Relaxed structures: P6222 NbSi2(0001) on Pnma Co2Si(101)

6 cells of NbSi2(0001) on 4 of Co2Si(101), with [1-100] along [10-1]; the film is strained by +2.2% and +2.0% in the plane and −0.7% along its normal. The learned potential PET-MAD placed the film on the substrate, for up to three pairs of terminations. DFT then relaxed up to 6 Å on each side of the interface, with the rest of the substrate held and the rest of the film rigid, and the same atoms of each slab alone.

The interface (96 Co, 36 Nb and 120 Si atoms), relaxed in r2SCAN+rVV10:
252
Lattice="0 8.4718 0 -14.6371 0 0 0 0 38.4" pbc="T T F"
Co -13.722 1.48 7.653
Co -10.063 1.48 7.653
Co -6.404 1.48 7.653
Co -2.744 1.48 7.653
Si -11.893 5.409 7.85
Si -8.233 5.409 7.85
Si -4.574 5.409 7.85
Si -0.915 5.409 7.85
Co -11.891 0.106 8.029
Co -8.232 0.106 8.029
Co -4.573 0.106 8.029
Co -0.913 0.106 8.029
Co -13.722 6.699 7.971
Co -10.063 6.699 7.971
Co -6.404 6.699 7.971
Co -2.745 6.699 7.971
Co -13.723 4.085 8.211
Co -10.063 4.085 8.211
Co -6.404 4.085 8.211
Co -2.745 4.085 8.211
Si -11.892 2.569 8.376
Si -8.233 2.569 8.376
Si -4.574 2.569 8.376
Si -0.914 2.569 8.376
Si -13.722 0.013 9.385
Si -10.062 0.013 9.385
Si -6.403 0.013 9.385
Si -2.744 0.013 9.385
Co -11.892 6.841 9.698
Co -8.233 6.841 9.698
Co -4.574 6.841 9.698
Co -0.914 6.841 9.698
Co -13.722 2.362 9.933
Co -10.063 2.362 9.933
Co -6.404 2.362 9.933
Co -2.744 2.362 9.933
Co -11.893 4.197 9.986
Co -8.234 4.197 9.986
Co -4.575 4.197 9.986
Co -0.916 4.197 9.986
Si -13.722 5.526 10.127
Si -10.063 5.526 10.127
Si -6.404 5.526 10.127
Si -2.744 5.526 10.127
Co -11.893 0.713 10.514
Co -8.233 0.713 10.514
Co -4.574 0.713 10.514
Co -0.915 0.713 10.514
Co -13.723 7.467 11.385
Co -10.063 7.467 11.385
Co -6.404 7.467 11.385
Co -2.745 7.467 11.385
Si -11.892 2.667 11.696
Si -8.233 2.667 11.696
Si -4.574 2.667 11.696
Si -0.914 2.667 11.696
Co -13.723 3.984 11.831
Co -10.063 3.984 11.831
Co -6.404 3.984 11.831
Co -2.745 3.984 11.831
Co -11.893 5.801 11.888
Co -8.234 5.801 11.888
Co -4.575 5.801 11.888
Co -0.915 5.801 11.888
Co -13.722 1.369 12.177
Co -10.062 1.369 12.177
Co -6.403 1.369 12.177
Co -2.744 1.369 12.177
Si -11.893 8.101 12.52
Si -8.233 8.101 12.52
Si -4.574 8.101 12.52
Si -0.915 8.101 12.52
Si -10.064 5.823 13.242
Si -13.745 5.795 13.284
Si -6.382 5.796 13.282
Si -2.741 5.773 13.302
Co -11.916 4.088 13.587
Co -8.21 4.088 13.586
Co -4.573 4.08 13.62
Co -0.918 4.08 13.622
Co -11.909 1.481 13.895
Co -8.217 1.48 13.891
Co -4.569 1.453 13.941
Co -0.919 1.455 13.945
Co -13.736 8.099 13.909
Co -10.063 8.095 13.866
Co -6.391 8.1 13.905
Co -2.742 8.079 13.899
Si -10.063 2.828 14.011
Si -13.74 2.791 14.093
Si -6.386 2.788 14.094
Si -2.745 2.814 14.08
Co -11.912 6.433 14.427
Co -8.215 6.433 14.431
Co -4.55 6.413 14.486
Co -0.933 6.412 14.497
Co -10.065 4.753 15.206
Co -13.753 4.75 15.328
Co -6.376 4.752 15.325
Co -2.743 4.739 15.366
Co -10.062 1.272 15.624
Si -11.908 8.405 15.567
Si -8.216 8.408 15.565
Co -2.746 1.256 15.732
Si -4.58 8.403 15.678
Si -0.909 8.401 15.678
Co -13.75 1.262 15.802
Co -6.376 1.254 15.803
Co -11.944 3.125 15.803
Co -8.188 3.114 15.793
Co -4.594 3.071 15.876
Co -0.897 3.076 15.891
Co -13.712 7.061 16.133
Co -10.059 7.143 16.092
Co -6.405 7.061 16.117
Co -2.75 7.091 16.139
Si -11.906 5.447 16.473
Si -8.227 5.439 16.474
Si -4.593 5.402 16.618
Si -0.896 5.396 16.63
Si -10.064 2.984 17.004
Si -2.748 2.909 17.223
Si -6.449 3.074 17.343
Co -11.954 1.376 17.441
Si -13.68 3.06 17.367
Co -8.17 1.366 17.451
Co -10.069 5.386 17.637
Si -2.761 0.184 17.708
Si -10.066 0.362 17.662
Co -4.756 1.324 17.817
Co -0.777 1.325 17.788
Si -6.571 8.334 17.885
Si -13.585 8.377 17.871
Co -13.605 5.379 18.002
Co -6.525 5.407 17.994
Co -2.744 5.497 17.988
Co -4.551 7.265 18.02
Co -0.951 7.276 18.01
Co -11.563 7.306 18.207
Co -8.458 3.669 18.307
Co -4.469 3.73 18.309
Co -1.034 3.713 18.347
Co -8.618 7.299 18.273
Co -11.653 3.644 18.351
Si -10.022 2.793 19.782
Si -2.734 7.002 19.764
Nb -12.535 1.305 19.94
Nb -7.561 1.326 19.941
Nb -2.741 1.468 19.942
Si -2.767 4.184 19.883
Si -0.317 8.421 19.932
Si -5.169 8.46 19.92
Si -0.194 2.596 19.991
Si -5.261 2.657 20.013
Nb -10.055 5.484 19.982
Nb -0.44 5.593 20.044
Si -12.74 6.883 20.006
Si -7.37 6.877 20.014
Si -10.12 8.093 19.992
Si -12.795 4.199 20.057
Si -7.337 4.168 20.051
Nb -5.059 5.582 20.051
Nb -10.06 1.29 22.046
Si -12.411 2.741 22.141
Si -2.676 2.779 22.15
Si -10.105 4.071 22.13
Nb -2.723 5.585 22.13
Si -12.569 8.341 22.133
Si -7.696 8.336 22.115
Si -2.799 8.394 22.098
Nb -5.17 1.309 22.181
Nb -0.307 1.308 22.184
Si -7.551 2.743 22.154
Si -5.244 4.09 22.186
Si -0.372 4.098 22.184
Nb -7.61 5.542 22.221
Nb -12.502 5.552 22.221
Si -10 6.925 22.173
Si -5.077 7.013 22.186
Si -0.228 7.019 22.186
Si -13.703 0.538 24.343
Si -8.843 0.534 24.303
Si -3.942 0.537 24.337
Si -11.263 2.078 24.311
Si -6.405 2.094 24.342
Si -1.529 2.11 24.34
Nb -13.706 3.431 24.326
Nb -8.835 3.427 24.327
Nb -3.945 3.428 24.342
Si -11.256 4.745 24.343
Si -1.524 4.783 24.337
Si -3.947 6.336 24.337
Nb -11.277 7.665 24.322
Nb -6.404 7.676 24.321
Nb -1.53 7.697 24.327
Si -6.376 4.755 24.356
Si -13.732 6.349 24.359
Si -8.842 6.344 24.358
Nb -12.494 1.317 26.518
Nb -7.615 1.317 26.518
Nb -2.736 1.317 26.518
Si -10.107 2.765 26.513
Si -5.228 2.765 26.513
Si -0.349 2.765 26.513
Si -12.442 4.106 26.514
Si -7.563 4.106 26.514
Si -2.684 4.106 26.514
Nb -10.055 5.553 26.518
Nb -5.176 5.553 26.518
Nb -0.297 5.553 26.518
Si -12.547 7.001 26.513
Si -7.668 7.001 26.513
Si -2.789 7.001 26.513
Si -10.003 8.342 26.514
Si -5.124 8.342 26.514
Si -0.245 8.342 26.514
Nb -10.054 1.316 28.671
Nb -5.175 1.316 28.671
Nb -0.296 1.316 28.671
Si -12.438 2.766 28.678
Si -7.559 2.766 28.678
Si -2.68 2.766 28.678
Si -10.108 4.105 28.676
Si -5.229 4.105 28.676
Si -0.35 4.105 28.676
Nb -12.493 5.552 28.671
Nb -7.614 5.552 28.671
Nb -2.736 5.552 28.671
Si -9.998 7.001 28.678
Si -5.119 7.001 28.678
Si -0.24 7.001 28.678
Si -12.548 8.341 28.676
Si -7.669 8.341 28.676
Si -2.79 8.341 28.676
Si -13.628 0.602 30.835
Si -8.749 0.602 30.835
Si -3.87 0.602 30.835
Si -11.36 2.04 30.836
Si -6.481 2.04 30.836
Si -1.602 2.04 30.836
Nb -13.712 3.434 30.762
Nb -8.833 3.434 30.762
Nb -3.954 3.434 30.762
Si -11.188 4.838 30.835
Si -6.309 4.838 30.835
Si -1.43 4.838 30.835
Si -13.799 6.276 30.836
Si -8.92 6.276 30.836
Si -4.041 6.276 30.836
Nb -11.273 7.67 30.762
Nb -6.394 7.67 30.762
Nb -1.515 7.67 30.762

The strained slab of P6222 NbSi2(0001) alone (36 Nb and 72 Si atoms), relaxed in r2SCAN+rVV10:
108
Lattice="0 8.4718 0 -14.6371 0 0 0 0 24" pbc="T T F"
Si -9.966 2.829 6.529
Si -5.109 2.817 6.528
Si -0.221 2.827 6.528
Si -12.571 4.016 6.529
Si -7.681 4.025 6.528
Si -2.821 4.011 6.529
Si -12.419 7.058 6.528
Si -7.535 7.061 6.53
Si -2.655 7.066 6.528
Si -10.134 8.252 6.528
Si -5.248 8.255 6.529
Si -0.368 8.257 6.529
Nb -12.497 1.302 6.664
Nb -7.612 1.304 6.664
Nb -2.739 1.302 6.663
Nb -10.054 5.539 6.663
Nb -5.178 5.538 6.665
Nb -0.297 5.54 6.665
Nb -10.056 1.303 8.715
Nb -5.178 1.302 8.72
Nb -0.297 1.304 8.718
Si -12.406 2.759 8.718
Si -7.529 2.761 8.718
Si -2.649 2.759 8.719
Si -10.145 4.083 8.718
Si -5.264 4.081 8.718
Si -0.387 4.082 8.718
Nb -12.497 5.538 8.717
Nb -7.615 5.54 8.719
Nb -2.737 5.539 8.714
Si -9.967 6.995 8.718
Si -5.088 6.995 8.718
Si -0.21 6.997 8.718
Si -12.584 8.317 8.718
Si -7.705 8.319 8.718
Si -2.827 8.318 8.719
Si -13.71 0.528 10.906
Si -8.832 0.529 10.906
Si -3.952 0.527 10.907
Si -11.281 2.077 10.906
Si -6.403 2.078 10.906
Si -1.523 2.077 10.906
Nb -13.716 3.421 10.9
Nb -8.837 3.421 10.9
Nb -3.957 3.42 10.901
Si -11.271 4.764 10.906
Si -6.391 4.764 10.906
Si -1.513 4.765 10.906
Si -13.721 6.313 10.906
Si -8.842 6.314 10.906
Si -3.962 6.312 10.905
Nb -11.276 7.657 10.9
Nb -6.397 7.657 10.9
Nb -1.518 7.657 10.9
Nb -12.496 1.302 13.089
Nb -7.617 1.302 13.089
Nb -2.738 1.302 13.089
Si -10.109 2.75 13.084
Si -5.23 2.75 13.084
Si -0.351 2.75 13.084
Si -12.444 4.092 13.085
Si -7.565 4.092 13.085
Si -2.686 4.092 13.085
Nb -10.056 5.538 13.089
Nb -5.177 5.538 13.089
Nb -0.298 5.538 13.089
Si -12.548 6.986 13.084
Si -7.669 6.986 13.084
Si -2.79 6.986 13.084
Si -10.004 8.328 13.085
Si -5.125 8.328 13.085
Si -0.246 8.328 13.085
Nb -10.056 1.302 15.242
Nb -5.176 1.302 15.242
Nb -0.297 1.302 15.242
Si -12.439 2.751 15.249
Si -7.56 2.751 15.249
Si -2.681 2.751 15.249
Si -10.11 4.09 15.247
Si -5.231 4.09 15.247
Si -0.352 4.09 15.247
Nb -12.495 5.538 15.242
Nb -7.616 5.538 15.242
Nb -2.737 5.538 15.242
Si -10 6.987 15.249
Si -5.121 6.987 15.249
Si -0.242 6.987 15.249
Si -12.549 8.326 15.247
Si -7.67 8.326 15.247
Si -2.791 8.326 15.247
Nb -13.714 3.42 17.333
Nb -8.835 3.42 17.333
Nb -3.956 3.42 17.333
Nb -11.274 7.656 17.333
Nb -6.395 7.656 17.333
Nb -1.516 7.656 17.333
Si -13.629 0.588 17.406
Si -8.75 0.588 17.406
Si -3.871 0.588 17.406
Si -11.361 2.026 17.407
Si -6.482 2.026 17.407
Si -1.603 2.026 17.407
Si -11.19 4.824 17.406
Si -6.311 4.824 17.406
Si -1.432 4.824 17.406
Si -13.801 6.262 17.407
Si -8.922 6.262 17.407
Si -4.043 6.262 17.407

The interface (96 Co, 36 Nb and 120 Si atoms), relaxed in r2SCAN+rVV10:
252
Lattice="0 8.4718 0 -14.6371 0 0 0 0 38.4" pbc="T T F"
Si -13.723 2.813 7.535
Si -10.063 2.813 7.535
Si -6.404 2.813 7.535
Si -2.745 2.813 7.535
Co -11.893 1.147 7.825
Co -8.233 1.147 7.825
Co -4.574 1.147 7.825
Co -0.915 1.147 7.825
Co -13.718 5.1 8.144
Co -10.059 5.1 8.144
Co -6.399 5.1 8.144
Co -2.74 5.1 8.144
Co -11.892 6.932 8.129
Co -8.233 6.932 8.129
Co -4.574 6.932 8.129
Co -0.915 6.932 8.129
Si -13.722 8.226 8.148
Si -10.062 8.226 8.148
Si -6.403 8.226 8.148
Si -2.744 8.226 8.148
Co -11.893 3.404 8.635
Co -8.234 3.404 8.635
Co -4.575 3.404 8.635
Co -0.915 3.404 8.635
Co -13.722 1.683 9.491
Co -10.062 1.683 9.491
Co -6.403 1.683 9.491
Co -2.744 1.683 9.491
Si -11.891 5.392 9.761
Si -8.232 5.392 9.761
Si -4.572 5.392 9.761
Si -0.913 5.392 9.761
Co -13.722 6.737 9.937
Co -10.063 6.737 9.937
Co -6.404 6.737 9.937
Co -2.745 6.737 9.937
Co -11.892 0.041 9.951
Co -8.232 0.041 9.951
Co -4.573 0.041 9.951
Co -0.914 0.041 9.951
Co -13.721 4.096 10.262
Co -10.061 4.096 10.262
Co -6.402 4.096 10.262
Co -2.743 4.096 10.262
Si -11.892 2.35 10.643
Si -8.232 2.35 10.643
Si -4.573 2.35 10.643
Si -0.914 2.35 10.643
Si -13.722 0.073 11.358
Si -10.062 0.073 11.358
Si -6.403 0.073 11.358
Si -2.744 0.073 11.358
Co -11.892 6.806 11.678
Co -8.233 6.806 11.678
Co -4.574 6.806 11.678
Co -0.914 6.806 11.678
Co -13.723 2.365 11.996
Co -10.063 2.365 11.996
Co -6.404 2.365 11.996
Co -2.745 2.365 11.996
Co -11.892 4.192 12.011
Co -8.232 4.192 12.011
Co -4.573 4.192 12.011
Co -0.914 4.192 12.011
Si -13.721 5.51 12.17
Si -10.062 5.51 12.17
Si -6.403 5.51 12.17
Si -2.744 5.51 12.17
Co -11.893 0.681 12.519
Co -8.233 0.681 12.519
Co -4.574 0.681 12.519
Co -0.915 0.681 12.519
Co -13.731 7.477 13.393
Co -10.076 7.471 13.376
Co -6.393 7.487 13.361
Co -2.733 7.489 13.39
Si -11.911 2.654 13.732
Si -8.244 2.651 13.701
Si -4.562 2.667 13.726
Si -0.906 2.661 13.732
Co -13.736 3.976 13.911
Co -10.09 3.965 13.9
Co -6.41 3.972 13.891
Co -2.725 3.976 13.906
Co -11.9 5.787 13.892
Co -8.249 5.798 13.851
Co -4.536 5.803 13.86
Co -0.922 5.801 13.907
Co -10.086 1.359 14.222
Co -6.382 1.389 14.224
Co -2.741 1.381 14.242
Co -13.719 1.37 14.273
Si -8.228 8.175 14.522
Si -11.914 8.135 14.564
Si -0.91 8.149 14.585
Si -4.562 8.163 14.552
Si -6.367 5.914 15.104
Si -13.73 5.835 15.258
Si -10.06 5.759 15.29
Si -2.754 5.813 15.268
Co -8.307 4.067 15.627
Co -4.578 4.086 15.632
Co -11.91 4.044 15.707
Co -0.909 4.07 15.759
Co -8.24 1.542 15.919
Co -10.052 8.113 15.911
Co -6.398 8.161 15.916
Co -11.895 1.441 16.02
Co -4.55 1.496 16.006
Co -0.92 1.563 15.961
Co -13.745 8.092 16.02
Co -2.737 8.16 15.989
Si -10.106 2.803 16.144
Si -6.384 2.803 16.161
Si -2.769 2.828 16.222
Co -8.201 6.53 16.211
Si -13.682 2.73 16.329
Co -11.858 6.431 16.337
Co -4.567 6.546 16.346
Co -0.949 6.442 16.388
Co -6.462 4.899 17.026
Co -2.953 4.812 17.314
Co -13.599 4.87 17.299
Si -0.983 0.042 17.499
Si -8.268 8.457 17.488
Si -11.784 8.226 17.581
Co -6.37 1.103 17.707
Si -8.605 5.056 17.697
Si -4.529 8.37 17.701
Co -10.076 1.202 17.79
Co -2.775 1.333 17.902
Si -11.422 5.104 18.049
Co -13.58 0.864 18.104
Co -4.782 3.168 18.175
Si -1.004 5.03 18.184
Co -0.289 2.927 18.323
Co -12.197 2.955 18.265
Si -4.872 5.579 18.253
Co -9.922 7.008 18.282
Co -7.41 3.093 18.357
Co -9.822 3.427 18.432
Co -2.625 7.104 18.368
Co -7.148 6.83 18.476
Co -14.49 6.936 18.506
Si -8.645 2.088 19.898
Si -3.524 2.244 19.926
Si -13.471 2.181 20.001
Si -6.076 3.534 20.047
Nb -13.396 4.979 20.03
Si -8.591 7.686 20.049
Nb -6.045 0.709 20.057
Nb -1.201 0.741 20.083
Nb -11.051 0.768 20.055
Si -11.124 6.486 20.129
Si -13.294 7.838 20.073
Si -3.733 7.839 20.119
Si -11.073 3.541 20.207
Si -1.377 3.46 20.182
Nb -8.544 5.016 20.225
Nb -3.541 4.988 20.207
Si -5.917 6.467 20.248
Si -1.213 6.536 20.205
Nb -8.533 0.758 22.194
Si -6.028 2.192 22.215
Si -13.493 3.558 22.23
Si -13.344 6.437 22.249
Nb -13.416 0.78 22.262
Nb -3.647 0.783 22.258
Si -10.917 2.18 22.268
Si -1.118 2.189 22.285
Si -8.599 3.493 22.256
Si -3.756 3.526 22.293
Nb -10.957 5.015 22.289
Nb -6.117 4.951 22.281
Nb -1.211 5.009 22.295
Si -8.476 6.465 22.294
Si -3.553 6.476 22.305
Si -11.036 7.814 22.279
Si -6.163 7.828 22.301
Si -1.264 7.842 22.295
Si -9.749 1.537 24.44
Si -4.878 1.553 24.445
Nb -12.192 2.879 24.432
Nb -7.306 2.876 24.431
Nb -2.429 2.884 24.439
Si -9.738 4.213 24.448
Si -12.202 5.788 24.448
Nb -14.626 7.12 24.441
Nb -9.752 7.125 24.444
Nb -4.877 7.134 24.444
Si -7.326 8.468 24.446
Si -14.624 1.55 24.462
Si -14.61 4.209 24.452
Si -4.863 4.219 24.457
Si -7.318 5.784 24.457
Si -2.432 5.787 24.461
Si -12.192 8.457 24.454
Si -2.435 8.461 24.456
Nb -10.97 0.765 26.63
Nb -6.09 0.765 26.63
Nb -1.211 0.765 26.63
Si -13.462 2.213 26.625
Si -8.582 2.213 26.625
Si -3.704 2.213 26.625
Si -10.918 3.555 26.626
Si -6.038 3.555 26.626
Si -1.159 3.555 26.626
Nb -13.409 5.001 26.63
Nb -8.53 5.001 26.63
Nb -3.651 5.001 26.63
Si -11.022 6.449 26.625
Si -6.143 6.449 26.625
Si -1.264 6.449 26.625
Si -13.357 7.791 26.626
Si -8.478 7.791 26.626
Si -3.599 7.791 26.626
Nb -13.408 0.765 28.783
Nb -8.529 0.765 28.783
Nb -3.65 0.765 28.783
Si -10.913 2.214 28.79
Si -6.034 2.214 28.79
Si -1.155 2.214 28.79
Si -13.463 3.553 28.788
Si -8.584 3.553 28.788
Si -3.704 3.553 28.788
Nb -10.969 5.001 28.783
Nb -6.09 5.001 28.783
Nb -1.211 5.001 28.783
Si -13.352 6.45 28.79
Si -8.473 6.45 28.79
Si -3.594 6.45 28.79
Si -11.023 7.789 28.788
Si -6.144 7.789 28.788
Si -1.265 7.789 28.788
Si -12.103 0.051 30.947
Si -7.224 0.051 30.947
Si -2.345 0.051 30.947
Si -9.835 1.489 30.948
Si -4.956 1.489 30.948
Si -0.077 1.489 30.948
Nb -12.187 2.883 30.874
Nb -7.308 2.883 30.874
Nb -2.429 2.883 30.874
Si -14.543 4.287 30.947
Si -9.664 4.287 30.947
Si -4.785 4.287 30.947
Si -12.275 5.725 30.948
Si -7.396 5.725 30.948
Si -2.517 5.725 30.948
Nb -14.627 7.119 30.874
Nb -9.748 7.119 30.874
Nb -4.869 7.119 30.874

The interface (96 Co, 36 Nb and 120 Si atoms), relaxed in r2SCAN+rVV10:
252
Lattice="0 8.4718 0 -14.6371 0 0 0 0 38.4" pbc="T T F"
Co -11.891 3.285 7.321
Co -8.232 3.285 7.321
Co -4.573 3.285 7.321
Co -0.913 3.285 7.321
Co -13.721 1.684 8.081
Co -10.062 1.684 8.081
Co -6.402 1.684 8.081
Co -2.743 1.684 8.081
Si -11.892 5.34 8.316
Si -8.233 5.34 8.316
Si -4.574 5.34 8.316
Si -0.914 5.34 8.316
Co -11.891 0.065 8.479
Co -8.232 0.065 8.479
Co -4.572 0.065 8.479
Co -0.913 0.065 8.479
Co -13.722 6.662 8.505
Co -10.063 6.662 8.505
Co -6.404 6.662 8.505
Co -2.744 6.662 8.505
Co -13.722 4.033 8.745
Co -10.063 4.033 8.745
Co -6.404 4.033 8.745
Co -2.744 4.033 8.745
Si -11.892 2.279 9.236
Si -8.232 2.279 9.236
Si -4.573 2.279 9.236
Si -0.914 2.279 9.236
Si -13.721 0.059 9.819
Si -10.062 0.059 9.819
Si -6.402 0.059 9.819
Si -2.743 0.059 9.819
Co -11.892 6.818 10.179
Co -8.233 6.818 10.179
Co -4.574 6.818 10.179
Co -0.914 6.818 10.179
Co -13.723 2.379 10.543
Co -10.063 2.379 10.543
Co -6.404 2.379 10.543
Co -2.745 2.379 10.543
Co -11.893 4.197 10.527
Co -8.233 4.197 10.527
Co -4.574 4.197 10.527
Co -0.915 4.197 10.527
Si -13.721 5.517 10.654
Si -10.062 5.517 10.654
Si -6.403 5.517 10.654
Si -2.744 5.517 10.654
Co -11.893 0.678 11.039
Co -8.233 0.678 11.039
Co -4.574 0.678 11.039
Co -0.915 0.678 11.039
Co -13.722 7.486 11.868
Co -10.063 7.486 11.868
Co -6.404 7.486 11.868
Co -2.745 7.486 11.868
Si -11.892 2.653 12.247
Si -8.233 2.653 12.247
Si -4.574 2.653 12.247
Si -0.914 2.653 12.247
Co -13.722 3.987 12.386
Co -10.063 3.987 12.386
Co -6.404 3.987 12.386
Co -2.745 3.987 12.386
Co -11.894 5.813 12.408
Co -8.234 5.813 12.408
Co -4.575 5.813 12.408
Co -0.916 5.813 12.408
Co -13.722 1.349 12.721
Co -10.063 1.349 12.721
Co -6.404 1.349 12.721
Co -2.744 1.349 12.721
Si -11.893 8.101 13.055
Si -8.233 8.101 13.055
Si -4.574 8.101 13.055
Si -0.915 8.101 13.055
Si -13.723 5.796 13.812
Si -10.063 5.797 13.814
Si -6.407 5.796 13.798
Si -2.745 5.795 13.796
Co -11.894 4.072 14.142
Co -4.576 4.1 14.129
Co -8.241 4.068 14.156
Co -0.91 4.067 14.153
Co -11.894 1.454 14.427
Co -13.724 8.086 14.432
Co -10.065 8.089 14.434
Co -6.409 8.114 14.44
Co -2.741 8.112 14.44
Co -0.924 1.449 14.469
Co -8.232 1.45 14.472
Co -4.577 1.478 14.462
Si -13.735 2.767 14.616
Si -10.055 2.771 14.618
Si -6.41 2.816 14.58
Si -2.743 2.818 14.576
Co -4.575 6.469 14.917
Co -11.894 6.4 15.027
Co -8.212 6.412 14.978
Co -0.939 6.405 14.973
Co -13.772 4.698 15.86
Co -10.015 4.702 15.863
Co -6.402 4.73 15.861
Co -2.752 4.732 15.861
Si -11.903 8.437 16.092
Si -4.574 8.447 16.145
Si -8.214 8.402 16.172
Si -0.943 8.389 16.166
Co -6.447 1.343 16.308
Co -2.704 1.341 16.299
Co -11.896 3.004 16.312
Co -4.575 3.13 16.327
Co -13.785 1.257 16.366
Co -10.03 1.265 16.381
Co -8.21 3.079 16.438
Co -0.955 3.077 16.435
Co -13.813 7.002 16.546
Co -9.982 7.018 16.551
Co -6.363 7.076 16.612
Co -2.785 7.074 16.618
Si -4.574 5.474 16.932
Si -11.893 5.145 16.96
Si -8.19 5.301 17.107
Si -0.961 5.297 17.105
Si -13.698 3.127 17.771
Si -10.121 3.104 17.807
Si -6.376 3.139 17.911
Si -2.772 3.144 17.91
Co -4.566 1.524 18.003
Co -11.891 7.138 17.95
Co -11.94 1.393 18.076
Si -6.41 0.189 18.191
Si -2.719 0.2 18.19
Co -0.944 7.147 18.313
Co -8.211 7.163 18.299
Si -13.711 8.389 18.276
Si -10.094 8.432 18.281
Co -4.566 7.454 18.432
Co -8.273 1.472 18.451
Co -0.839 1.474 18.49
Co -13.588 5.377 18.487
Co -10.182 5.376 18.466
Co -6.191 5.407 18.478
Co -2.971 5.407 18.503
Si -11.857 5.041 20.068
Si -4.563 0.668 20.177
Nb -4.569 3.386 20.194
Si -4.593 6.068 20.211
Si -11.832 2.039 20.257
Si -6.933 1.986 20.273
Si -2.227 1.979 20.27
Nb -9.47 3.484 20.346
Si -14.545 6.253 20.29
Si -9.244 6.259 20.282
Nb -11.859 7.83 20.281
Si -14.281 0.778 20.414
Si -9.412 0.766 20.406
Nb -14.25 3.466 20.35
Si -1.991 4.82 20.358
Si -7.082 4.863 20.389
Nb -6.923 7.645 20.432
Nb -2.221 7.637 20.435
Nb -11.852 3.517 22.395
Si -4.513 4.821 22.427
Si -11.925 6.283 22.401
Nb -4.563 7.638 22.422
Si -11.783 0.714 22.479
Si -6.927 0.676 22.503
Si -2.011 0.671 22.495
Si -4.641 2.009 22.452
Si -14.4 2.058 22.518
Si -9.479 2.057 22.51
Nb -7.006 3.417 22.492
Nb -2.119 3.413 22.493
Si -14.21 4.922 22.469
Si -9.378 4.924 22.466
Si -7.063 6.199 22.523
Si -2.226 6.169 22.515
Nb -14.326 7.688 22.478
Nb -9.411 7.707 22.489
Nb -13.089 1.337 24.647
Nb -3.339 1.329 24.636
Si -13.082 4.233 24.644
Nb -10.664 5.582 24.636
Nb -0.891 5.562 24.645
Si -13.075 6.902 24.641
Si -5.764 8.441 24.649
Si -10.661 0.003 24.658
Nb -8.214 1.335 24.659
Si -10.672 2.691 24.651
Si -5.762 2.658 24.657
Si -0.89 2.663 24.673
Si -8.228 4.236 24.659
Si -3.353 4.225 24.653
Nb -5.763 5.544 24.65
Si -8.213 6.903 24.671
Si -3.345 6.904 24.656
Si -0.895 8.461 24.662
Si -14.365 0.659 26.83
Si -9.486 0.659 26.83
Si -4.607 0.659 26.83
Si -11.821 2.001 26.831
Si -6.942 2.001 26.831
Si -2.063 2.001 26.831
Nb -14.313 3.448 26.835
Nb -9.434 3.448 26.835
Nb -4.555 3.448 26.835
Si -11.926 4.895 26.83
Si -7.047 4.895 26.83
Si -2.168 4.895 26.83
Si -14.261 6.237 26.831
Si -9.382 6.237 26.831
Si -4.503 6.237 26.831
Nb -11.873 7.683 26.835
Nb -6.994 7.683 26.835
Nb -2.115 7.683 26.835
Si -11.817 0.66 28.995
Si -6.938 0.66 28.995
Si -2.059 0.66 28.995
Si -14.366 2 28.993
Si -9.487 2 28.993
Si -4.608 2 28.993
Nb -11.873 3.447 28.988
Nb -6.994 3.447 28.988
Nb -2.115 3.447 28.988
Si -14.256 4.896 28.995
Si -9.377 4.896 28.995
Si -4.498 4.896 28.995
Si -11.927 6.235 28.993
Si -7.048 6.235 28.993
Si -2.169 6.235 28.993
Nb -14.312 7.683 28.988
Nb -9.433 7.683 28.988
Nb -4.554 7.683 28.988
Nb -13.091 1.329 31.079
Nb -8.212 1.329 31.079
Nb -3.333 1.329 31.079
Nb -10.652 5.565 31.079
Nb -5.773 5.565 31.079
Nb -0.894 5.565 31.079
Si -10.568 2.733 31.152
Si -5.688 2.733 31.152
Si -0.809 2.733 31.152
Si -13.178 4.171 31.154
Si -8.3 4.171 31.154
Si -3.42 4.171 31.154
Si -13.007 6.969 31.152
Si -8.128 6.969 31.152
Si -3.249 6.969 31.152
Si -10.739 8.407 31.154
Si -5.86 8.407 31.154
Si -0.981 8.407 31.154
